Relaxed surfaces of CsYCdSe3 (Cmcm)

Miller indices refer to the conventional cell with roughly a = 4.2 Å, b = 15.9 Å, c = 11.0 Å. A slab's termination, or an adsorbate's site, needn't be the most stable one. Unless it was free, the lattice is the bulk crystal's, which may come from another functional.

A (010) slab (8 Cd, 8 Cs, 24 Se and 8 Y atoms), relaxed in r2SCAN+rVV10:
48
Lattice="8.4944 0 0 0 11.0927 0 0 0 32.422" pbc="T T F"
Cs 8.446 2.773 8.502
Cs 2.155 8.32 8.75
Se 2.108 0.471 10.327
Se 2.108 5.076 10.327
Se 6.382 0.468 10.353
Se 6.382 5.078 10.353
Se 4.291 8.32 11.349
Se 8.46 8.32 11.346
Cd 2.181 2.773 11.537
Cd 6.306 2.773 11.527
Y 4.262 5.554 12.254
Y 8.481 5.551 12.278
Y 4.262 11.085 12.254
Y 8.481 11.088 12.278
Cd 2.124 8.32 12.93
Cd 6.378 8.32 13
Se 0.007 2.773 13.132
Se 4.239 2.773 13.199
Se 2.134 6.035 14.167
Se 6.363 6.025 14.198
Se 2.134 10.604 14.167
Se 6.363 10.614 14.198
Cs 2.1 2.773 16.079
Cs 6.392 2.773 16.08
Cs 0.024 8.32 16.343
Cs 4.226 8.32 16.342
Se 4.255 0.479 18.224
Se 4.255 5.068 18.224
Se 8.484 0.489 18.255
Se 8.484 5.058 18.255
Se 6.379 8.32 19.223
Se 2.117 8.32 19.29
Cd 4.239 2.773 19.421
Cd -0.001 2.773 19.492
Y 2.137 0.004 20.144
Y 2.137 5.542 20.144
Y 6.356 0.008 20.168
Y 6.356 5.539 20.168
Cd 4.312 8.32 20.895
Cd 8.437 8.32 20.885
Se 2.158 2.773 21.076
Se 6.327 2.773 21.073
Se 0.016 6.017 22.095
Se 4.235 6.014 22.069
Se 0.016 10.622 22.095
Se 4.235 10.625 22.069
Cs 8.463 2.773 23.672
Cs 2.172 8.32 23.92
